Relaxed crystal structures

Cs4Nb2O7 (P-3m1), relaxed in r2SCAN+rVV10:
{"group": "P-3m1", "cell": {"a": 6.51, "c": 8.311}, "sites": [["Cs", "2d", "1/3", "2/3", 0.0646], ["Cs", "2d", "1/3", "2/3", 0.568], ["Nb", "2c", 0, 0, 0.2354], ["O", "1a", 0, 0, 0], ["O", "6i", 0.1545, 0.8455, 0.2989]]}

NbSiO4 (I41/amd), relaxed in r2SCAN+rVV10:
{"group": "I4_1/amd", "origin": 2, "cell": {"a": 6.589, "c": 5.861}, "sites": [["Nb", "4a", 0, 0.75, 0.125], ["Si", "4b", 0, 0.25, 0.375], ["O", "16h", 0, 0.0696, 0.1879]]}

TiSiO4 (I41/amd), no spin, relaxed in r2SCAN+rVV10:
{"group": "I4_1/amd", "origin": 2, "cell": {"a": 6.256, "c": 5.901}, "sites": [["Ti", "4a", 0, 0.75, 0.125], ["Si", "4b", 0, 0.25, 0.375], ["O", "16h", 0, 0.0579, 0.1917]]}

GeNbO4 (I41/a), relaxed in r2SCAN+rVV10:
{"group": "I4_1/a", "origin": 1, "cell": {"a": 4.842, "c": 10.213}, "sites": [["Ge", "4a", 0, 0, 0], ["Nb", "4b", 0, 0, 0.5], ["O", "16f", 0.2709, 0.1642, 0.0877]]}

NbO2 (P21/c), relaxed in r2SCAN+rVV10:
{"group": "P2_1/c", "cell": {"a": 5.011, "b": 4.971, "c": 5.322, "beta": 102.96}, "sites": [["Nb", "4e", 0.2853, 0.0547, 0.207], ["O", "4e", 0.06, 0.3181, 0.3602], ["O", "4e", 0.4305, 0.747, 0.4795]]}

NbO2 (P21/c), no spin, relaxed in r2SCAN+rVV10:
{"group": "P2_1/c", "cell": {"a": 5.022, "b": 4.966, "c": 5.284, "beta": 103.42}, "sites": [["Nb", "4e", 0.2875, 0.0565, 0.2076], ["O", "4e", 0.0631, 0.3239, 0.3575], ["O", "4e", 0.4258, 0.7445, 0.4783]]}

NbBO4 (I41/a), relaxed in r2SCAN+rVV10:
{"group": "I4_1/a", "origin": 1, "cell": {"a": 4.38, "c": 10.163}, "sites": [["B", "4a", 0, 0, 0], ["Nb", "4b", 0, 0, 0.5], ["O", "16f", 0.2529, 0.1554, 0.0724]]}
